Relaxed structures: amorphous SiO2/HfO2 with an oxide layer of 75% Li and 25% Be

Each slab has the added oxide between SiO2 below and HfO2 above. Learned potentials melted, quenched and relaxed it. DFT then relaxed only its middle, for up to 12 steps.

A slab (Be2Hf24Li6O101Si24), relaxed in r2SCAN:
157
Lattice="10.5 0 0 0 10.5 0 0 0 28" pbc="T T F"
O 2.996 5.014 5.307
O 5.246 6.572 5.647
O 5.366 3.873 5.707
Si 4.455 5.193 6.009
O 7.318 8.254 6.242
O 0.257 4.085 6.271
O 7.016 1.911 6.446
Si 1.819 4.564 6.374
O 10.146 8.079 6.596
Si 5.887 7.631 6.732
O 3.101 0.407 6.828
O 2.465 3.141 6.895
Si 5.922 2.995 6.967
O 1.563 6.036 7.038
O 4.772 8.794 6.985
Si 8.675 8.676 7.08
O 8.685 10.321 7.128
O 2.119 8.527 7.414
Si 8.118 1.306 7.48
Si 0.922 7.451 7.477
Si 3.167 1.871 7.576
O 9.255 2.443 7.591
Si 3.418 9.474 7.561
O 4.739 2.2 7.724
Si 10.026 3.853 7.724
O 4.248 5.209 7.667
O 6.521 4.073 8.059
O 9.201 5.213 8.125
O 6.17 6.789 8.105
O 8.483 7.932 8.505
Si 5.619 5.339 8.578
O 7.323 1.287 8.895
O 0.644 3.569 8.878
O 2.486 1.594 9.031
Si 9.276 6.598 9.024
O 0.328 7.123 8.97
O 3.622 9.763 9.163
Li 0.445 1.42 9.35
Li 6.922 7.914 9.868
Si 2.795 0.336 10.073
O 9.455 0.376 10.178
O 5.641 5.38 10.175
Si 7.755 0.448 10.259
O 7.077 9.559 10.369
O 1.347 10.221 10.431
Si 0.438 3.722 10.508
O 8.665 6.574 10.546
O 9.406 3.339 10.838
O 0.865 5.229 10.864
O 4.814 3.122 11.12
O 1.336 2.575 11.161
Si 10.446 10.181 11.313
O 3.59 0.812 11.369
O 7.527 1.518 11.442
Si 5.772 4.376 11.48
O 9.974 8.654 11.486
O 7.269 4.02 11.915
Si 8.342 2.798 11.979
Si 9.127 7.372 11.959
Si 4.151 2.095 12.193
Si 0.985 5.663 12.451
Be 1.64 2.94 12.594
O 0.08 0.433 12.691
O 5.189 5.097 12.768
O 10.104 6.421 12.791
O 2.351 6.283 12.911
O 7.881 7.7 12.912
O 3.056 2.834 13.147
O 5.266 1.61 13.204
O 0.932 4.183 13.2
O 6.69 9.976 13.321
O 8.989 2.436 13.41
O 5.421 7.502 13.611
Be 10.296 1.573 13.677
Si 6.766 8.444 13.853
Si 5.391 5.938 14.119
Li 3.239 7.398 14.081
Si 5.72 0.444 14.206
Hf 2.417 4.51 14.683
O 0.763 1.959 14.807
O 4.583 9.974 14.84
O 4.023 5.653 14.939
Li 8.307 1.75 15.167
O 6.529 5.678 15.213
O 6.451 1.323 15.395
O 1.28 5.88 15.384
Li 2.93 0.315 15.546
O 6.901 8.62 15.452
O 2.451 3.47 16.374
O 9.406 1.004 16.652
Hf 0.664 2.126 16.799
O 9.492 7.38 16.823
O 4.337 7.519 16.783
Hf 5.509 9.243 16.799
O 4.261 0.611 16.949
O 10.179 4.04 17.024
O 1.599 0.269 17.132
O 5.029 3.923 17.071
Hf 5.777 5.903 17.098
Hf 0.505 6.12 17.141
Hf 5.748 2.015 17.218
Li 0.282 9.234 17.236
O 1.503 7.884 17.657
O 6.666 0.094 17.855
O 6.556 7.789 17.899
O 7.453 2.548 18.05
O 7.464 5.436 18.017
Hf 3.273 3.914 18.305
O 2.094 5.527 18.339
Hf 8.527 0.63 18.378
Hf 8.421 7.418 18.425
Hf 3.023 0.615 18.504
Hf 8.814 3.985 18.471
Hf 3.186 7.38 18.46
O 1.968 2.373 18.563
O 9.384 9.292 18.831
O 4.514 2.171 18.946
O 4.548 5.745 18.881
O 4.094 9.256 18.85
O 9.804 2.191 18.983
O 9.787 5.823 18.98
O 3.259 0.507 20.595
O 8.51 0.507 20.584
O 3.26 3.985 20.593
O 8.511 3.984 20.585
O 3.272 7.495 20.59
O 8.523 7.495 20.581
O 0.54 0.497 20.791
O 5.788 0.497 20.79
O 0.54 3.99 20.791
O 5.789 3.99 20.79
O 0.55 7.494 20.781
O 5.799 7.494 20.778
Hf 4.671 2.244 21.081
Hf 9.923 2.243 21.074
Hf 4.684 5.743 21.072
Hf 9.936 5.742 21.067
Hf 4.683 9.245 21.074
Hf 9.936 9.244 21.066
Hf 2.013 0.495 22.182
Hf 7.266 0.496 22.173
Hf 2.015 3.99 22.181
Hf 7.267 3.99 22.174
Hf 2.021 7.492 22.174
Hf 7.273 7.493 22.166
O 3.318 5.743 22.545
O 8.568 5.742 22.536
O 3.317 9.246 22.546
O 8.568 9.247 22.535
O 0.866 2.243 22.604
O 3.309 2.246 22.562
O 6.118 2.245 22.602
O 8.56 2.245 22.553
O 0.876 5.746 22.598
O 6.128 5.748 22.594
O 0.876 9.24 22.597
O 6.129 9.241 22.596

A slab (Be2Hf24Li6O101Si24), relaxed in r2SCAN:
157
Lattice="10.5 0 0 0 10.5 0 0 0 28" pbc="T T F"
O 10.183 8.895 5.406
O 0.717 1.18 5.629
O 9.416 6.224 5.677
O 10.373 3.712 5.755
O 7.665 4.291 6.026
O 4.187 0.811 6.123
Si 0.645 10.102 6.101
O 5.076 3.48 6.169
Si 9.2 7.764 6.172
O 7.568 8.087 6.225
O 2.51 2.918 6.305
Si 9.216 4.729 6.33
O 2.205 9.547 6.256
Si 0.905 2.618 6.431
O 4.89 8.663 6.579
Si 3.995 2.358 6.697
O 5.842 6.102 6.736
Si 6.223 4.49 6.774
Si 3.746 9.859 6.797
Si 6.169 7.696 7.034
O 10.27 10.38 7.434
O 9.73 7.758 7.706
O 9.373 4.705 7.961
O 0.59 2.769 8.051
O 4.166 2.169 8.318
O 6.368 3.982 8.302
Si 9.988 9.17 8.448
O 3.679 10.112 8.417
O 6.127 0.39 8.599
O 6.428 7.874 8.658
Si 10.389 3.931 8.973
Si 4.596 0.791 9.08
O 0.977 9.071 9.068
O 8.571 9.499 9.125
Si 6.925 9.486 9.25
Si 5.938 4.634 9.719
O 4.764 5.75 9.7
O 9.437 3.049 9.967
O 0.793 4.815 9.987
O 2.472 7.061 10.241
Si 1.531 8.401 10.462
O 4.346 0.685 10.627
O 7.267 5.152 10.581
Si 4.014 6.79 10.766
O 5.683 3.439 10.892
O 6.759 9.719 10.856
O 4.611 8.227 11.058
O 2.338 9.513 11.23
Be 3.921 9.733 11.298
O 0.197 8.007 11.385
Si 9.561 2.59 11.479
Si 0.513 4.984 11.588
O 9.94 1.046 11.664
Si 6.989 4.04 11.74
O 9.57 5.68 11.849
O 8.091 7.743 11.783
Li 4.3 1.635 12.187
O 8.121 2.98 12.18
O 0.271 3.467 12.2
O 4.081 5.771 12.167
Si 9.539 7.253 12.236
Si 7.306 9.07 12.22
O 1.535 5.823 12.453
Li 2.221 9.935 12.931
O 4.091 10.295 12.877
O 8.359 10.039 13.014
Si 9.72 0.382 13.138
O 6.347 4.604 13.138
Si 4.714 4.684 13.218
O 6.215 8.707 13.333
O 4.027 3.22 13.384
O 0.534 10.069 13.679
Si 4.736 9.164 13.818
O 9.585 7.376 13.882
O 3.748 7.913 13.944
Hf 2.48 6.4 14.083
O 9.601 1.547 14.245
Li 0.446 3.124 14.17
O 4.29 5.297 14.708
Li 7.918 1.959 14.859
O 1.681 4.734 14.921
O 1.78 1.962 14.966
O 1.354 7.625 15.185
Hf 3.066 3.379 15.31
Si 10.251 7.707 15.323
O 4.927 9.83 15.28
Hf 0.837 0.342 15.587
Li 5.948 5.815 15.611
O 9.838 9.165 15.986
O 7.19 1.022 16.244
O 4.19 2.128 16.534
O 9.843 6.654 16.538
Hf 5.38 0.454 16.715
O 7.114 6.737 16.712
O 2.39 10.255 16.699
O 6.771 4.23 16.765
O 10 1.094 16.871
Hf 8.524 5.107 17.193
O 10.34 4.002 17.326
Hf 8.397 10.204 17.295
O 2.474 3.904 17.375
Be 1.179 4.724 17.686
O 6.47 9.549 17.691
O 4.309 8.046 18.005
Hf 6.492 7.612 18.303
Hf 3.154 2.251 18.37
Hf 2.987 9.386 18.38
Hf 9.925 2.289 18.479
Li 3.439 6.348 18.473
Hf 10.26 7.498 18.493
O 8.561 8.541 18.452
O 4.315 0.474 18.661
O 8.298 3.519 18.663
Hf 6.317 4.023 18.745
O 1.19 5.915 18.731
O 1.14 8.792 18.707
O 8.534 0.829 18.922
O 1.351 1.412 18.902
O 5.297 5.823 18.885
O 8.326 6.07 18.917
O 4.707 3.149 19.063
O 6.596 7.349 20.549
O 3.093 2.103 20.553
O 6.592 2.1 20.553
O 10.098 2.105 20.555
O 3.091 7.353 20.551
O 10.103 7.355 20.552
O 3.089 4.825 20.75
O 6.592 4.823 20.746
O 10.093 4.826 20.746
O 6.593 10.073 20.747
O 3.094 10.076 20.753
O 10.095 10.075 20.752
Hf 1.344 0.691 21.039
Hf 4.842 0.689 21.038
Hf 8.342 0.687 21.038
Hf 1.342 5.942 21.036
Hf 4.84 5.937 21.032
Hf 8.341 5.938 21.034
Hf 3.089 3.352 22.138
Hf 6.589 3.351 22.138
Hf 10.092 3.354 22.139
Hf 3.093 8.601 22.138
Hf 6.593 8.599 22.136
Hf 10.096 8.603 22.14
O 1.343 2.061 22.511
O 4.841 2.056 22.511
O 8.338 2.056 22.51
O 1.343 7.309 22.512
O 4.844 7.304 22.505
O 8.343 7.306 22.505
O 1.338 4.503 22.565
O 4.841 4.497 22.559
O 8.341 4.498 22.561
O 4.845 9.746 22.563
O 8.341 9.748 22.564
O 1.345 9.751 22.568

A slab (Be2Hf24Li6O101Si24), relaxed in r2SCAN:
157
Lattice="10.5 0 0 0 10.5 0 0 0 28" pbc="T T F"
O 1.71 0.561 5.469
O 2.025 3.406 5.597
O 9.518 6.581 5.849
O 8.828 3.955 5.908
O 2.77 6.049 5.859
O 10.242 9.147 5.943
O 4.935 7.755 5.972
O 2.35 8.626 5.977
Si 1.447 2 6.19
O 10.325 1.927 6.313
Si 1.227 9.735 6.312
O 7.623 1.511 6.418
Si 3.375 7.465 6.427
O 7.717 8.217 6.524
Si 2.111 4.739 6.573
Si 9.323 7.994 6.631
Si 8.882 2.516 6.685
Si 9.522 5.212 6.691
Si 6.15 8.318 6.943
O 5.924 9.937 7.036
O 0.576 4.932 7.071
Si 6.875 0.625 7.584
O 2.175 1.933 7.647
O 3.033 4.495 7.868
O 1.116 10.161 7.902
O 8.635 5.38 8.059
O 3.365 7.484 8.053
O 9.944 7.774 8.137
O 8.842 2.826 8.283
O 5.944 7.46 8.323
O 8.086 10.448 8.429
O 5.98 1.523 8.576
Si 1.67 0.915 8.8
Si 8.258 4.146 9.034
Si 4.543 7.228 9.142
O 6.67 3.954 9.258
Si 3.205 4.486 9.442
Si 5.688 2.682 9.69
O 4.132 3.201 9.689
Si 9.963 8.108 9.739
O 0.601 1.58 9.77
O 4.202 5.763 9.839
O 2.864 0.392 9.871
Si 7.861 10.043 9.989
O 1.711 4.637 10.114
O 8.444 8.527 10.174
O 9.328 4.354 10.281
O 0.364 9.284 10.346
O 6.289 9.929 10.363
O 0.04 6.713 10.455
O 4.452 8.113 10.473
Si 0.23 5.094 10.692
O 8.453 0.809 10.784
Li 1.952 8.44 10.964
O 5.962 2.234 11.175
Hf 10.348 0.795 11.441
Si 5.4 9.083 11.393
Si 3.105 0.578 11.486
Li 5.04 5.533 11.896
O 3.402 1.966 12.123
O 4.234 10.004 12.057
Li 7.132 1.361 12.282
O 0.337 4.978 12.318
O 1.72 10.447 12.258
Be 4.905 2.447 12.412
O 6.35 8.347 12.446
O 0.144 2.363 12.634
Li 0.294 6.871 12.742
O 9.333 10.122 12.747
O 1.917 7.905 12.775
O 4.845 3.964 12.853
Si 0.246 3.75 13.452
Si 1.786 9.293 13.518
O 5.601 1.432 13.551
O 9.056 7.527 13.611
O 5.866 6.029 13.752
Si 9.408 9.097 13.925
Hf 6.988 7.569 14.198
Si 5.341 4.521 14.267
O 9.435 3.976 14.35
O 1.509 4.024 14.458
O 0.441 9.215 14.48
O 2.797 9.953 14.58
Hf 4.589 0.36 14.71
O 5.275 8.895 14.744
O 6.647 3.805 14.869
O 8.209 9.392 15.011
O 4.146 4.58 15.378
Hf 8.233 4.255 15.895
Be 9.778 6.888 15.945
Hf 2.296 4.886 16.008
O 8.358 6.252 15.95
Si 4.777 7.983 16.009
O 6.16 7.156 16.146
O 3.474 7.018 16.231
O 4.118 1.34 16.342
O 0.585 6.093 16.34
Li 1.363 9.674 16.37
O 0.067 0.552 16.695
O 7.279 0.935 16.692
O 9.881 8.238 16.785
Hf 8.748 10.074 16.899
O 9.344 3.13 17.256
O 4.591 9.005 17.267
O 2.131 3.366 17.363
O 6.952 4.054 17.574
Li 5.985 10.213 17.698
O 7.467 8.895 17.896
Hf 0.268 1.968 17.997
Hf 7.24 6.954 17.972
Hf 3.619 2.073 18.059
O 1.807 8.632 18.112
Hf 7.348 2.264 18.187
Hf 0.409 7.177 18.177
Hf 3.491 7.618 18.318
O 2.089 1.034 18.648
O 2.127 6.093 18.616
O 9.023 0.949 18.697
O 5.513 1.34 18.688
O 9.056 6.306 18.688
O 5.418 6.511 18.69
O 0.261 2.23 20.317
O 3.767 2.226 20.323
O 7.267 2.233 20.329
O 0.266 7.476 20.314
O 3.776 7.474 20.319
O 7.282 7.481 20.323
O 0.271 4.948 20.515
O 3.772 4.947 20.519
O 7.271 4.954 20.526
O 0.269 10.202 20.508
O 3.774 10.199 20.511
O 7.272 10.203 20.518
Hf 2.02 0.815 20.796
Hf 5.522 0.818 20.809
Hf 9.02 0.822 20.803
Hf 2.021 6.061 20.8
Hf 5.522 6.066 20.808
Hf 9.024 6.069 20.805
Hf 0.267 3.477 21.907
Hf 3.768 3.476 21.911
Hf 7.269 3.483 21.915
Hf 0.272 8.73 21.897
Hf 3.773 8.728 21.901
Hf 7.277 8.731 21.907
O 2.013 2.18 22.272
O 5.515 2.183 22.285
O 9.02 2.188 22.281
O 2.019 4.624 22.335
O 5.516 4.627 22.339
O 9.021 4.631 22.336
O 2.022 7.433 22.267
O 5.527 7.434 22.277
O 9.032 7.437 22.279
O 2.023 9.875 22.322
O 5.522 9.875 22.331
O 9.025 9.881 22.329

A slab (Be2Hf24Li6O101Si24), relaxed in r2SCAN:
157
Lattice="10.5 0 0 0 10.5 0 0 0 28" pbc="T T F"
O 8.546 9.016 5.447
O 9.991 1.163 5.644
O 8.214 6.169 5.677
O 1.482 3.083 6.073
O 9.409 3.753 6.09
Si 7.879 7.685 6.211
Si 9.007 10.452 6.199
O 6.736 4.058 6.273
O 7.59 0.715 6.416
Si 10.462 2.546 6.433
O 2.165 5.665 6.356
O 6.249 7.796 6.366
Si 8.198 4.75 6.52
O 4.088 3.887 6.693
O 3.49 7.952 6.66
Si 2.477 4.132 6.841
O 5.176 10.099 6.882
Si 4.969 8.501 7.104
Si 5.566 3.624 7.322
Si 2.273 7.023 7.254
O 0.841 7.789 7.304
Si 6.334 0.602 7.434
O 9.816 9.944 7.524
O 5.664 2.043 7.634
O 8.616 7.689 7.649
O 10.492 2.224 8.016
Si 10.016 8.405 8.025
O 8.33 4.993 8.137
O 2.137 4.033 8.426
O 5.89 4.426 8.72
O 4.992 8.235 8.693
O 6.987 0.029 8.799
O 2.608 6.528 8.779
Si 7.31 4.896 9.401
Si 0.022 1.775 9.523
Si 2.43 5.11 9.616
O 10.178 8.26 9.606
O 1.358 0.86 9.702
O 9.225 0.917 9.86
Si 4.298 8.549 10.097
O 2.902 9.326 10.089
Si 7.756 0.385 10.207
O 7.789 3.558 10.179
O 7.133 6.236 10.17
O 0.085 2.986 10.545
O 3.721 4.67 10.569
O 1.254 5.255 10.704
Si 1.846 10.351 10.847
Si 9.724 8.823 11.04
O 8.201 9.482 10.994
Be 6.979 2.809 11.126
O 6.902 1.291 11.209
Li 6.777 7.612 11.16
O 5.044 8.276 11.401
Si 0.256 4.234 11.528
O 0.553 9.64 11.496
O 9.399 5.081 11.796
O 2.6 0.651 12.015
Si 4.375 4.215 11.96
O 6.034 3.869 12.053
O 9.488 7.702 12.15
O 3.648 2.963 12.669
Si 8.957 6.305 12.727
O 7.297 6.375 12.777
O 0.73 3.659 12.934
O 4.668 5.495 13.001
Si 6.302 5.166 13.172
Si 3.267 1.431 13.26
Li 0.254 1.872 13.37
Li 7.876 10.06 13.469
O 9.595 0.391 13.606
O 4.61 0.638 13.679
Li 2.287 3.704 13.955
O 9.544 6.152 14.207
Li 3.497 6.592 14.342
O 2.204 1.755 14.433
Li 0.31 4.782 14.391
O 6.736 4.685 14.606
O 1.151 9.226 14.608
O 2.14 5.359 14.687
O 6.474 9.392 14.773
Si 10.237 10.017 14.762
Si 5.029 10.147 14.924
O 9.188 8.807 15.202
O 3.904 9.049 15.243
Be 9.744 7.251 15.316
O 0.056 0.519 16.068
O 5.303 0.74 16.166
O 0.593 7.021 16.246
O 0.572 3.661 16.286
Hf 2.062 8.73 16.3
O 8.428 3.368 16.471
O 3.114 3.476 16.527
Hf 7.373 5.157 16.487
O 8.59 6.887 16.462
O 3.196 6.997 16.529
Hf 1.742 1.894 16.584
Hf 1.973 5.275 16.599
Hf 7.339 8.642 16.556
O 2.656 0.117 16.806
O 7.985 0.117 16.782
O 6.104 6.732 16.85
Hf 7.033 1.893 17.059
O 6.004 3.833 17.109
O 5.699 9.029 17.771
O 0.492 8.944 17.87
Hf 4.346 0.093 17.99
Hf 9.72 0.085 17.958
Hf 9.838 3.598 17.98
Hf 9.953 7.098 18.032
Hf 4.527 7.239 18.005
Hf 4.359 3.421 18.094
O 0.42 1.815 18.166
O 0.532 5.342 18.23
O 8.414 5.237 18.417
O 3.529 5.318 18.425
O 8.486 8.708 18.413
O 5.64 1.706 18.451
O 3.1 1.837 18.489
O 8.421 1.874 18.541
O 3.258 8.787 18.478
O 4.378 0.052 20.136
O 9.63 0.054 20.145
O 4.377 3.556 20.138
O 9.627 3.557 20.145
O 4.379 7.055 20.136
O 9.63 7.053 20.143
O 1.851 0.059 20.336
O 7.103 0.061 20.335
O 1.849 3.559 20.333
O 7.102 3.56 20.336
O 1.852 7.058 20.335
O 7.103 7.06 20.337
Hf 2.965 1.81 20.62
Hf 8.217 1.81 20.628
Hf 2.966 5.309 20.621
Hf 8.217 5.31 20.63
Hf 2.967 8.809 20.621
Hf 8.218 8.81 20.628
Hf 0.382 0.058 21.728
Hf 5.63 0.058 21.721
Hf 0.382 3.558 21.727
Hf 5.63 3.559 21.722
Hf 0.382 7.058 21.727
Hf 5.63 7.059 21.723
O 1.528 1.81 22.149
O 4.335 1.807 22.091
O 6.776 1.809 22.149
O 9.587 1.81 22.101
O 1.53 5.308 22.147
O 4.337 5.31 22.092
O 6.777 5.308 22.15
O 9.588 5.31 22.103
O 1.529 8.81 22.148
O 4.337 8.807 22.094
O 6.777 8.811 22.149
O 9.588 8.806 22.102

A slab (Be2Hf24Li6O101Si24), relaxed in r2SCAN:
157
Lattice="10.5 0 0 0 10.5 0 0 0 27" pbc="T T F"
O 1.194 2.421 5.085
O 9.444 0.815 5.444
O 3.773 2.955 5.51
O 1.853 4.984 5.467
O 1.628 7.661 5.562
O 5.391 8.342 5.719
O 7.312 9.922 5.743
Si 2.246 3.444 5.802
O 3.962 6.274 5.789
O 5.031 0.62 5.859
Si 0.433 1.247 5.906
O 1.341 10.381 5.863
O 9.752 8.802 6.033
Si 2.404 6.354 6.157
O 6.418 5.698 6.29
Si 0.856 8.887 6.301
Si 5.823 9.786 6.332
Si 8.786 10.09 6.296
Si 4.861 2.137 6.417
O 6.269 3.005 6.429
Si 5.295 6.881 6.432
Si 6.443 4.4 7.282
O 0.125 1.775 7.41
O 2.088 3.343 7.401
O 2.34 6.485 7.786
O 1.108 8.76 7.898
O 8.699 10.322 7.911
O 4.353 1.982 7.968
O 5.27 7.155 8.034
O 5.719 9.681 7.961
O 5.158 4.375 8.277
O 7.704 4.504 8.313
Si 0.986 2.712 8.39
Si 1.553 7.498 8.8
O 0.102 6.628 8.869
Si 5.941 8.342 8.89
O 0.121 3.906 9.037
Si 4.997 2.965 9.12
O 7.536 8.29 9.184
Si 8.559 9.599 9.335
O 1.596 1.895 9.655
O 6.474 2.752 9.704
Li 4.817 5.84 9.698
Si 7.91 3.672 9.773
Si 10.232 5.327 9.785
O 9.916 9.143 10.118
O 7.898 0.177 10.329
O 3.894 3.084 10.262
O 8.683 5.173 10.341
O 2.176 7.608 10.277
O 5.101 8.067 10.27
O 8.877 2.654 10.447
Si 2.57 2.401 10.873
O 5.856 5.125 11.046
O 0.618 5.689 11.086
Li 10.197 1.762 11.246
Li 7.43 6.238 11.369
O 5.906 9.998 11.643
O 1.868 3.6 11.674
Si 1.478 6.929 11.66
O 2.866 1.124 11.767
Si 5.022 8.665 11.82
Si 9.903 9.159 11.778
Si 7.468 10.269 11.835
O 8.306 8.87 12.162
O 0.444 8.041 12.276
O 3.593 9.214 12.312
O 10.084 0.13 12.385
Si 5.83 4.54 12.53
O 2.523 6.414 12.738
O 5.721 2.988 12.825
O 5.677 7.684 12.893
Si 3.397 0.201 13.002
O 7.503 0.918 12.98
Be 6.013 1.539 13.134
O 0.329 2.353 13.196
Si 1.17 3.705 13.161
O 7.177 5.239 13.207
O 0.063 4.87 13.463
Be 3.183 5.261 13.484
O 4.733 0.833 13.63
O 4.728 5.247 13.569
Hf 9.426 1.232 14.088
O 2.473 3.987 14.119
O 2.303 0.074 14.154
Hf 8.867 4.99 14.349
Li 4.368 2.638 14.442
O 8.368 2.996 14.556
Hf 5.949 6.69 14.621
O 8.191 6.947 14.604
O 8.959 10.115 15.14
O 0.319 1.493 15.709
Hf 8.391 8.42 15.85
O 0.912 8.726 15.847
O 5.693 2.339 15.902
O 6.421 5.176 15.931
O 6.367 8.468 15.863
O 1.136 5.722 16.047
O 4.213 6.66 16.002
Hf 1.817 0.067 16.061
Li 2.183 4.043 16.249
Hf 7.367 3.255 16.39
O 9.004 4.727 16.372
Hf 2.196 7.376 16.368
O 3.09 1.439 16.735
O 3.317 9.135 16.872
O 8.457 1.941 17.319
O 9.239 7.455 17.324
O 3.746 4.033 17.396
Hf 5.13 5.429 17.518
Hf 5.169 9.007 17.512
Hf 10.351 1.989 17.626
Hf 4.643 2.162 17.588
Hf 10.328 5.702 17.559
Li 0.082 8.834 17.918
O 0.822 0.261 18.023
O 5.786 0.302 18.007
O 0.694 3.783 18.02
O 6.274 3.754 18.111
O 1.294 7.194 18.125
O 5.924 7.245 18.158
O 4.929 2.019 19.741
O 10.179 2.021 19.739
O 4.928 5.522 19.74
O 10.178 5.522 19.738
O 4.928 9.02 19.738
O 10.178 9.023 19.738
O 2.207 2.013 19.935
O 7.456 2.015 19.936
O 2.206 5.512 19.935
O 7.457 5.513 19.937
O 2.206 9.013 19.935
O 7.456 9.013 19.934
Hf 1.093 0.264 20.224
Hf 6.343 0.263 20.223
Hf 1.094 3.763 20.223
Hf 6.344 3.765 20.225
Hf 1.094 7.264 20.221
Hf 6.344 7.263 20.224
Hf 3.679 2.013 21.325
Hf 8.93 2.014 21.325
Hf 3.679 5.513 21.324
Hf 8.93 5.513 21.323
Hf 3.68 9.012 21.323
Hf 8.929 9.013 21.324
O 2.534 0.262 21.749
O 4.975 0.265 21.695
O 7.784 0.263 21.748
O 10.225 0.268 21.697
O 2.533 3.762 21.75
O 4.974 3.768 21.696
O 10.225 3.769 21.694
O 2.534 7.262 21.747
O 4.975 7.268 21.696
O 7.785 7.263 21.749
O 10.225 7.268 21.694
O 7.784 3.763 21.752

A slab (Be2Hf24Li6O101Si24), relaxed in r2SCAN:
157
Lattice="10.5 0 0 0 10.5 0 0 0 28" pbc="T T F"
O 4.05 3.231 5.489
O 6.595 4.036 5.562
O 1.349 4.02 5.742
O 7.47 6.649 5.752
O 6.12 1.372 5.899
O 5.039 7.69 5.907
O 3.249 5.728 5.972
Si 5.555 2.891 6.074
O 6.96 9.418 6.109
Si 2.902 4.169 6.222
O 9.084 4.483 6.16
Si 7.578 5.099 6.326
Si 6.583 7.89 6.388
O 8.576 0.774 6.58
Si 0.034 3.964 6.726
Si 3.808 7.034 6.736
Si 7.029 0.372 6.835
O 2.605 8.134 6.846
O 0.008 2.388 7.114
O 0.534 10.145 7.078
Si 9.966 0.881 7.39
O 5.448 2.96 7.68
Si 1.488 8.949 7.732
O 2.979 3.756 7.813
O 0.316 5.029 7.918
O 6.995 5.216 7.861
O 6.71 7.757 8.013
O 4.504 6.445 8.11
O 0.514 7.755 8.288
O 6.599 0.377 8.459
Si 4.164 3.02 8.637
Si 6.077 6.374 8.58
O 2.411 9.719 8.817
O 9.461 0.794 8.92
Si 0.559 6.25 8.928
O 3.743 1.508 9.046
Si 7.929 0.388 9.575
Si 2.75 0.469 9.756
O 1.395 1.29 9.985
O 1.704 5.786 10.015
O 4.585 3.74 10.061
O 9.872 6.077 10.112
O 6.034 6.018 10.15
O 7.833 9.453 10.285
O 0.386 3.567 10.681
O 7.655 1.502 10.757
Si 0.476 5.136 10.95
O 3.91 8.015 10.929
Li 9.241 8.076 10.854
Si 5.196 4.921 11.013
O 3.576 0.123 11.089
Be 4.432 9.385 11.22
Si 0.911 2.147 11.254
Be 7.152 8.962 11.576
O 10.373 9.2 11.66
Li 4.027 1.881 11.848
O 10.143 1.419 11.907
O 3.952 5.527 11.856
O 6.231 4.311 12.104
O 5.742 9.419 12.13
Si 3.612 7.1 12.187
O 7.866 7.85 12.321
Si 7.801 1.509 12.381
O 2.092 2.197 12.353
O 0.439 5.308 12.532
Si 10.126 10.404 12.601
O 2.088 7.293 12.7
O 6.22 1.484 12.896
O 8.295 2.984 13.037
O 8.506 0.194 13.078
Si 7.165 4.139 13.413
Si 0.998 6.477 13.548
O 4.581 7.498 13.455
Si 5.172 9.006 13.645
Li 2.408 3.762 13.795
O 0.705 10.487 13.836
O 3.959 2.344 13.882
O 7.785 5.482 14.018
O 3.996 10.052 14.017
O 10.232 7.287 14.092
Hf 8.267 7.388 14.114
Hf 2.402 0.918 14.192
Si 5.471 2.003 14.243
Li 9.803 3.037 14.605
O 6.282 3.425 14.616
O 6.478 8.829 14.648
O 1.756 5.613 14.688
O 1.228 2.554 14.895
O 5.761 1.21 15.598
O 8.667 3.543 16.228
O 8.468 7.92 16.196
O 2.731 0.89 16.315
O 3.251 4.082 16.498
O 3.198 7.642 16.453
O 8.019 0.588 16.605
Hf 2.15 5.942 16.63
Hf 6.928 9.277 16.631
Hf 6.942 2.512 16.742
Hf 1.706 2.703 16.794
Li 7.076 5.935 17.107
Li 1.659 8.842 17.173
O 6.153 4.366 17.282
O 0.771 4.48 17.301
O 6.095 7.456 17.31
O 0.705 7.068 17.365
O 5.272 9.757 17.616
O 0.106 2.095 17.844
O 0.037 9.55 17.754
Hf 3.921 0.647 17.977
O 5.36 2.11 18.048
Hf 9.462 4.008 17.976
Hf 4.325 7.85 18.026
Hf 9.504 7.755 17.96
Hf 9.367 0.549 18.084
Hf 4.44 3.983 18.106
O 3.389 5.885 18.448
O 8.578 5.851 18.386
O 8.117 2.429 18.549
O 8.063 9.316 18.524
O 2.89 2.429 18.556
O 2.942 9.411 18.574
O 4.161 0.632 20.186
O 9.41 0.633 20.179
O 4.159 4.128 20.186
O 9.408 4.13 20.181
O 4.156 7.627 20.18
O 9.406 7.628 20.174
O 1.631 0.631 20.38
O 6.878 0.628 20.376
O 1.628 4.129 20.38
O 6.877 4.127 20.379
O 1.625 7.63 20.369
O 6.876 7.628 20.369
Hf 2.745 2.381 20.67
Hf 7.994 2.378 20.663
Hf 2.742 5.881 20.664
Hf 7.992 5.879 20.658
Hf 2.742 9.378 20.661
Hf 7.992 9.378 20.656
Hf 0.156 0.628 21.767
Hf 5.407 0.626 21.771
Hf 0.153 4.129 21.769
Hf 5.406 4.127 21.771
Hf 0.153 7.629 21.761
Hf 5.405 7.626 21.764
O 4.108 2.381 22.15
O 9.356 2.381 22.141
O 4.106 5.882 22.141
O 9.355 5.884 22.137
O 4.108 9.377 22.136
O 9.357 9.38 22.131
O 1.299 2.379 22.194
O 6.551 2.376 22.19
O 1.298 5.882 22.188
O 6.55 5.88 22.186
O 1.3 9.376 22.186
O 6.551 9.374 22.186
